Relaxed surfaces of Be4CdTe5 (I-4)

Miller indices refer to the conventional cell with roughly a = 9.2 Å, c = 5.8 Å. A slab's termination, or an adsorbate's site, needn't be the most stable one. Unless it was free, the lattice is the bulk crystal's, which may come from another functional.

A (132) slab (20 Be, 5 Cd and 25 Te atoms), relaxed in r2SCAN+rVV10 with the first 10 atoms held:
50
Lattice="7.101 0 0 -2.3134 16.7561 0 0 0 23.0488" pbc="T T F"
Te 1.09 4.251 11.299
Be 5.906 3.414 11.524
Te 3.548 7.289 11.51
Cd 3.591 10.065 11.533
Be -1.095 13.428 11.487
Te 1.237 14.254 11.533
Be 1.167 6.69 11.564
Te -0.894 10.994 11.575
Be 1.285 16.728 11.558
Te 5.832 0.97 11.75
Te 5.69 0.898 6.963
Te 1.225 3.758 7.241
Te 3.967 7.592 7.31
Te -1.05 10.87 7.372
Te 1.241 14.259 7.419
Cd 1.535 6.424 7.801
Be 6.136 3.046 7.877
Be 3.972 9.883 7.931
Be 1.493 16.583 7.917
Be -0.808 13.155 7.974
Te 2.3 10.95 9.238
Cd 6.966 0.093 9.33
Be 2.392 3.36 9.369
Be 4.779 6.703 9.446
Be 0.016 10.099 9.443
Be 2.346 13.395 9.44
Te 4.731 4.2 9.456
Te 4.722 14.059 9.483
Te 2.533 0.918 9.584
Te -0.067 7.659 9.672
Te 4.687 14.324 13.382
Te 0.017 7.57 13.543
Te 2.352 0.64 13.589
Te 4.948 4.305 13.574
Be 4.783 6.727 13.583
Be 2.396 13.499 13.642
Be 7.072 0.01 13.659
Cd 2.292 3.432 13.717
Be 0.043 10.048 13.685
Te 2.299 11.015 13.837
Be 1.439 6.507 15.133
Be 3.843 9.753 15.12
Be 1.674 16.595 15.128
Be 6.311 3.219 15.185
Cd -0.773 13.183 15.281
Te 3.582 7.444 15.602
Te 6.049 0.895 15.718
Te -1.124 10.511 15.792
Te 1.655 14.343 15.829
Te 1.087 4.354 16.082

A (210) slab (20 Be, 5 Cd and 25 Te atoms), relaxed in r2SCAN+rVV10:
50
Lattice="5.8307 0 0 0 20.4757 0 0 0 22.9552" pbc="T T F"
Te 4.039 20.382 6.968
Te 4.62 3.794 7.249
Te 4.55 8.478 7.19
Te 4.302 12.348 7.346
Te 4.372 16.374 7.364
Be 3.238 1.962 7.85
Cd 3.263 6.123 7.753
Be 3.232 10.315 7.911
Be 3.187 18.361 7.869
Be 3.203 14.372 7.953
Te 1.211 14.307 9.235
Cd 5.63 -0.001 9.277
Be 5.749 12.23 9.325
Be 5.717 4.066 9.425
Be 5.693 8.265 9.353
Te 1.38 10.249 9.418
Be 5.75 16.379 9.396
Te 1.514 2.201 9.482
Te 1.157 6.162 9.533
Te 1.488 18.257 9.502
Te 4.129 8.167 11.288
Be 2.784 6.107 11.393
Be 2.841 10.246 11.405
Te 4.484 12.089 11.441
Te 4.271 4.095 11.478
Cd 2.854 14.333 11.478
Te 4.484 16.577 11.514
Be 2.784 2.084 11.563
Be 2.841 18.42 11.55
Te 4.129 0.024 11.668
Te 1.157 2.028 13.422
Be 5.717 4.124 13.53
Te 1.514 5.989 13.474
Te 1.488 10.409 13.454
Te 1.38 18.417 13.537
Be 5.75 12.287 13.559
Be 5.749 16.436 13.63
Be 5.693 20.401 13.602
Cd 5.63 8.191 13.678
Te 1.211 14.359 13.72
Be 3.203 14.294 15.002
Be 3.232 18.351 15.044
Be 3.238 6.228 15.106
Be 3.187 10.305 15.086
Cd 3.263 2.067 15.202
Te 4.372 12.292 15.591
Te 4.302 16.318 15.609
Te 4.62 4.397 15.706
Te 4.55 20.188 15.765
Te 4.039 8.284 15.987

A (310) slab (32 Be, 8 Cd and 40 Te atoms), relaxed in r2SCAN+rVV10 with the first 26 atoms held:
80
Lattice="11.6614 0 0 2.9153 14.4785 0 0 0 25.9628" pbc="T T F"
Be 5.82 0.521 11.23
Be 11.65 0.521 11.23
Te 4.373 13.031 11.534
Te 10.204 13.031 11.534
Be 2.904 11.062 11.837
Be 8.735 11.062 11.837
Te 4.19 9.022 12.301
Te 10.021 9.022 12.301
Be 2.926 6.936 12.46
Be 8.757 6.936 12.46
Te 4.556 5.111 12.647
Te 10.387 5.111 12.647
Cd 2.915 2.896 12.981
Cd 8.746 2.896 12.981
Te 4.556 0.681 13.316
Te 10.387 0.681 13.316
Be 5.842 13.334 13.502
Be 11.672 13.334 13.502
Te 7.105 11.248 13.662
Te 12.936 11.248 13.662
Be 5.82 9.208 14.126
Be 11.65 9.208 14.126
Te 1.458 7.239 14.429
Te 7.288 7.239 14.429
Be 5.82 5.27 14.733
Be 11.65 5.27 14.733
Cd 13.44 12.741 7.335
Te 4.516 12.21 7.376
Te 10.579 12.478 7.438
Te 10.046 8.289 7.613
Te 4.19 8.213 7.692
Be 9.381 10.502 8.17
Be 3.393 10.336 8.301
Te 4.443 4.316 8.581
Te 10.269 4.377 8.567
Be 3.288 6.357 8.838
Be 9.109 6.445 8.799
Te 4.36 0.336 9.228
Te 10.118 0.393 9.339
Be 9.043 2.532 9.43
Be 3.282 2.417 9.462
Be 5.788 12.911 9.494
Be 11.611 12.88 9.592
Te 7.499 10.971 9.671
Te 13.242 10.843 9.845
Cd 11.52 8.636 9.962
Cd 5.786 8.763 9.959
Te 7.409 6.53 10.439
Te 1.573 6.49 10.452
Be 11.661 4.619 10.589
Be 5.819 4.652 10.581
Te 1.282 2.549 10.753
Te 7.097 2.574 10.765
Te 1.286 3.233 15.209
Te 7.091 3.227 15.198
Be 5.808 1.154 15.379
Be 11.672 1.158 15.375
Te 4.491 13.741 15.524
Te 10.321 13.779 15.51
Cd 2.87 11.504 16.001
Cd 8.606 11.637 16.002
Te 10.328 9.431 16.115
Te 4.582 9.293 16.296
Be 8.698 7.401 16.367
Be 3.281 3.346 16.512
Be 9.042 3.291 16.522
Be 2.872 7.349 16.473
Te 10.122 5.417 16.622
Te 4.356 5.437 16.737
Be 12.029 13.898 17.13
Be 6.198 13.843 17.159
Te 4.435 1.429 17.389
Te 10.277 1.462 17.389
Be 12.141 9.93 17.661
Be 6.463 9.774 17.794
Te 7.129 11.989 18.343
Te 12.937 12.05 18.277
Te 7.663 7.798 18.523
Cd 10.52 7.54 18.636
Te 13.261 8.057 18.589

A (100) slab (12 Be, 3 Cd and 15 Te atoms), relaxed in r2SCAN+rVV10:
30
Lattice="5.8307 0 0 0 9.157 0 0 0 29.1504" pbc="T T F"
Te 4.265 7.854 7.865
Be 2.94 0.434 8.381
Te 1.59 2.158 8.822
Be 3.292 6.497 9.577
Cd 0.004 0.086 9.886
Te 4.411 4.504 9.998
Be 2.848 2.843 10.892
Te 1.541 7.178 11.021
Be 5.761 5.431 11.797
Te 4.156 1.006 11.935
Te 1.243 3.547 12.601
Be 2.887 8.254 12.801
Be 5.774 1.76 13.647
Te 4.511 6.59 13.576
Te 1.424 0 14.575
Cd 2.885 4.579 14.575
Be 5.774 7.397 15.504
Te 4.511 2.567 15.575
Be 2.887 0.903 16.349
Te 1.243 5.61 16.55
Te 4.156 8.151 17.215
Be 5.761 3.726 17.353
Te 1.541 1.979 18.129
Be 2.848 6.314 18.258
Te 4.411 4.653 19.152
Cd 0.004 9.071 19.265
Be 3.292 2.66 19.573
Te 1.59 6.999 20.328
Be 2.94 8.723 20.77
Te 4.265 1.303 21.286

A (110) slab (16 Be, 4 Cd and 20 Te atoms), relaxed in r2SCAN+rVV10 with the first 14 atoms held:
40
Lattice="7.101 0 0 2.3134 10.6333 0 0 0 27.33" pbc="T T F"
Be 4.677 2.118 11.728
Be 2.283 7.435 11.728
Te 7.058 1.78 12.226
Te 4.664 7.096 12.226
Be 1.204 3.727 13.016
Be 5.912 9.044 13.016
Te 3.438 2.946 13.665
Te 8.145 8.263 13.665
Cd 0 0 14.356
Cd 4.707 5.317 14.356
Te 7.324 4.696 15.048
Te 4.93 10.012 15.048
Be 3.512 1.569 15.697
Be 8.219 6.886 15.697
Te 2.114 5.193 6.935
Cd 6.934 3.914 8.171
Cd 3.224 7.299 8.244
Te 1.593 1.77 8.414
Te 6.004 7.372 8.441
Be 2.502 3.976 8.985
Be 6.854 9.17 9.687
Te 4.728 3.849 9.917
Te 2.117 9.171 9.965
Be 1.137 0.614 10.44
Be 5.933 5.952 10.484
Te 1.21 5.285 11.074
Te 3.466 0.034 11.172
Te 3.436 6.532 16.47
Te 5.81 1.211 16.552
Be 4.716 8.527 16.986
Be 7.084 3.315 17.064
Te 2.411 2.838 17.521
Te 7.053 7.959 17.615
Be 8.538 9.838 17.776
Be 1.806 0.906 18.447
Be 3.72 5.189 18.516
Te 5.952 4.317 18.957
Te 3.47 9.458 18.98
Be 7.567 6.041 19.129
Te 2.413 5.825 20.316

A (110) slab (16 Be, 4 Cd and 20 Te atoms), relaxed in r2SCAN+rVV10:
40
Lattice="5.8307 0 0 0 12.95 0 0 0 27.33" pbc="T T F"
Te 1.804 2.33 7.717
Te 4.544 8.575 7.696
Cd 0.143 0.289 7.923
Be 3.184 9.893 8.923
Be 0.366 3.816 9.011
Te 1.393 5.891 9.063
Te 4.002 12.19 9.346
Be 5.662 7.736 9.626
Be 2.823 1.409 9.806
Te 4.338 3.264 10.452
Te 1.355 9.653 10.457
Be 2.8 5.221 10.932
Be 5.789 11.592 11.068
Te 1.222 0.703 11.539
Te 4.156 7.157 11.511
Be 2.885 9.073 12.324
Be 5.782 2.631 12.379
Te 1.593 4.358 12.926
Te 4.502 10.821 12.973
Cd 5.778 6.482 13.629
Cd 2.862 12.943 13.701
Te 4.508 2.117 14.404
Te 1.587 8.604 14.357
Be 2.866 3.844 14.95
Be 5.801 10.352 15.006
Te 4.138 5.772 15.791
Te 1.241 12.268 15.819
Be 2.874 7.833 16.261
Be 5.715 1.254 16.398
Te 1.422 3.211 16.878
Te 4.271 9.772 16.872
Be 5.738 5.066 17.524
Be 2.746 11.689 17.704
Te 1.086 7.235 17.984
Te 4.309 0.584 18.267
Be 3.281 2.659 18.319
Be 0.268 9.531 18.407
Cd 3.059 6.186 19.407
Te 4.72 4.145 19.613
Te 1.628 10.85 19.634

A (132) slab (32 Be, 8 Cd and 40 Te atoms), relaxed in r2SCAN+rVV10 with the first 34 atoms held:
80
Lattice="7.101 0 0 -2.3134 16.7561 0 0 0 29.2122" pbc="T T F"
Be 5.906 3.414 11.524
Te 3.548 7.289 11.51
Cd 3.591 10.065 11.533
Te 1.237 14.254 11.533
Be 1.167 6.69 11.564
Te -0.894 10.994 11.575
Be 1.285 16.728 11.558
Te 5.832 0.97 11.75
Te 4.681 14.316 13.353
Be 4.809 6.736 13.541
Be 7.071 -0.002 13.619
Te 2.351 0.598 13.565
Cd 2.394 3.374 13.588
Te 5.01 4.302 13.629
Te 0.04 7.563 13.588
Be 0.088 10.037 13.613
Be 2.395 13.479 13.579
Te 2.321 11.035 13.804
Te 3.484 7.625 15.408
Be 3.612 0.045 15.596
Te 5.944 0.872 15.642
Be 1.199 6.788 15.633
Te -1.16 10.663 15.619
Cd -1.117 13.439 15.642
Be 5.992 3.346 15.667
Be 3.56 10.063 15.673
Te 1.5 14.367 15.684
Te 1.124 4.344 15.859
Te 2.287 0.934 17.462
Be 0.002 0.097 17.688
Te 4.745 3.972 17.673
Cd 4.788 6.748 17.697
Be 0.102 10.11 17.65
Te 2.434 10.937 17.697
Te 5.689 0.901 6.975
Te 1.219 3.766 7.233
Te 3.964 7.588 7.321
Te -1.051 10.869 7.375
Te 1.24 14.259 7.426
Cd 1.531 6.424 7.824
Be 6.137 3.049 7.886
Be 3.973 9.881 7.934
Be 1.491 16.582 7.921
Be -0.808 13.154 7.978
Te 2.301 10.947 9.234
Cd 6.974 0.082 9.33
Be 2.385 3.364 9.358
Be 0.016 10.105 9.449
Be 2.347 13.39 9.445
Te 4.729 4.202 9.466
Be 4.778 6.702 9.451
Te 4.723 14.053 9.489
Te 2.532 0.922 9.583
Te -0.073 7.665 9.693
Te 1.096 4.247 11.286
Be -1.096 13.442 11.507
Be 2.37 3.37 17.688
Be 2.491 13.426 17.714
Te 0.306 7.672 17.763
Te 4.735 14.404 17.905
Te -1.223 11.016 19.529
Te 6.149 0.984 19.738
Be 5.989 3.407 19.742
Te 1.226 4.241 19.692
Te 1.235 14.09 19.729
Be 3.591 10.183 19.804
Be -1.149 13.46 19.821
Cd 3.491 0.125 19.88
Be 1.252 6.714 19.854
Te 3.5 7.697 20.005
Be 2.641 3.186 21.289
Be 5.047 6.435 21.28
Be 2.872 13.286 21.271
Cd 0.422 9.864 21.418
Be -1.904 16.658 21.35
Te 4.785 4.126 21.756
Te 4.93 14.336 21.882
Te 0.078 7.195 21.951
Te 2.843 11.036 21.981
Te 2.286 1.037 22.245

A (210) slab (32 Be, 8 Cd and 40 Te atoms), relaxed in r2SCAN+rVV10 with the first 36 atoms held:
80
Lattice="5.8307 0 0 0 20.4757 0 0 0 29.098" pbc="T T F"
Be 2.904 2.103 11.5
Te 4.373 4.095 11.478
Be 2.904 6.087 11.456
Te 4.556 12.093 11.495
Cd 2.915 14.333 11.478
Te 4.556 16.573 11.46
Be 2.926 18.406 11.533
Te 4.19 0.018 11.67
Te 1.275 2.03 13.333
Be 0.011 4.117 13.47
Te 1.641 5.95 13.543
Cd 0 8.19 13.525
Te 1.641 10.43 13.507
Be 5.82 16.436 13.547
Te 1.458 18.428 13.525
Be 5.82 20.42 13.503
Be 0.011 12.263 13.581
Te 1.275 14.351 13.718
Te 4.19 16.363 15.38
Be 2.926 18.45 15.517
Cd 2.915 2.048 15.573
Te 4.556 4.288 15.555
Be 2.926 6.121 15.628
Be 2.904 10.293 15.595
Te 4.373 12.285 15.573
Be 2.904 14.277 15.551
Te 4.556 20.283 15.591
Te 4.19 8.208 15.765
Te 1.275 10.22 17.428
Be 5.82 4.151 17.642
Te 1.458 6.143 17.62
Be 5.82 8.135 17.598
Be 0.011 12.307 17.565
Te 1.641 14.141 17.638
Cd 0 16.381 17.62
Te 1.641 18.621 17.602
Te 4.145 20.388 6.963
Te 4.716 3.819 7.246
Te 4.632 8.484 7.198
Te 4.442 16.372 7.332
Te 4.387 12.34 7.388
Be 3.34 1.976 7.821
Cd 3.336 6.133 7.768
Be 3.272 18.369 7.849
Be 3.311 10.31 7.945
Be 3.283 14.372 7.953
Te 1.289 14.309 9.228
Cd 5.713 0.004 9.292
Te 1.609 2.207 9.441
Be 5.818 4.078 9.42
Be 5.784 8.264 9.354
Be 5.83 12.233 9.37
Be 0.001 16.381 9.355
Te 1.463 10.253 9.464
Te 1.57 18.259 9.482
Te 1.26 6.167 9.585
Te 4.21 8.165 11.272
Be 2.939 10.25 11.45
Be 0.024 20.464 17.648
Te 1.294 2.073 17.826
Te 4.175 4.071 19.513
Te 4.486 12.454 19.616
Te 4.379 20.461 19.634
Be 2.868 1.974 19.744
Be 2.903 6.159 19.678
Te 4.524 8.031 19.657
Be 2.917 14.332 19.743
Be 2.914 18.481 19.728
Cd 2.797 10.234 19.806
Te 4.204 16.404 19.87
Be 0.368 16.342 21.145
Be 0.356 12.345 21.249
Be 0.395 20.404 21.153
Cd 0.421 4.105 21.33
Be 0.425 8.262 21.276
Te 1.472 18.374 21.71
Te 1.526 14.342 21.766
Te 1.717 1.754 21.9
Te 1.801 6.419 21.852
Te 1.23 10.326 22.135
